Relaxed crystal structures

CdS (P63mc), relaxed in HSE06:
{"group": "P6_3mc", "cell": {"a": 4.164, "c": 27.157}, "sites": [["Cd", "2a", 0, 0, 0], ["Cd", "2b", "1/3", "2/3", 0.125], ["Cd", "2b", "1/3", "2/3", 0.375], ["Cd", "2b", "1/3", "2/3", 0.7501], ["S", "2a", 0, 0, 0.0939], ["S", "2b", "1/3", "2/3", 0.2189], ["S", "2b", "1/3", "2/3", 0.4688], ["S", "2b", "1/3", "2/3", 0.8439]]}

ZnSe (P63mc), relaxed in HSE06:
{"group": "P6_3mc", "cell": {"a": 4.033, "c": 26.343}, "sites": [["Zn", "2a", 0, 0, 0], ["Zn", "2b", "1/3", "2/3", 0.1249], ["Zn", "2b", "1/3", "2/3", 0.3752], ["Zn", "2b", "1/3", "2/3", 0.75], ["Se", "2a", 0, 0, 0.0937], ["Se", "2b", "1/3", "2/3", 0.2186], ["Se", "2b", "1/3", "2/3", 0.4688], ["Se", "2b", "1/3", "2/3", 0.8439]]}

CdSe (P63mc), relaxed in HSE06:
{"group": "P6_3mc", "cell": {"a": 4.347, "c": 28.359}, "sites": [["Cd", "2a", 0, 0, 0], ["Cd", "2b", "1/3", "2/3", 0.125], ["Cd", "2b", "1/3", "2/3", 0.375], ["Cd", "2b", "1/3", "2/3", 0.7501], ["Se", "2a", 0, 0, 0.0938], ["Se", "2b", "1/3", "2/3", 0.2188], ["Se", "2b", "1/3", "2/3", 0.4688], ["Se", "2b", "1/3", "2/3", 0.8439]]}

CdTe (P63mc), relaxed in HSE06:
{"group": "P6_3mc", "cell": {"a": 4.64, "c": 30.34}, "sites": [["Cd", "2a", 0, 0, 0], ["Cd", "2b", "1/3", "2/3", 0.1249], ["Cd", "2b", "1/3", "2/3", 0.3751], ["Cd", "2b", "1/3", "2/3", 0.75], ["Te", "2a", 0, 0, 0.0937], ["Te", "2b", "1/3", "2/3", 0.2186], ["Te", "2b", "1/3", "2/3", 0.4688], ["Te", "2b", "1/3", "2/3", 0.8439]]}
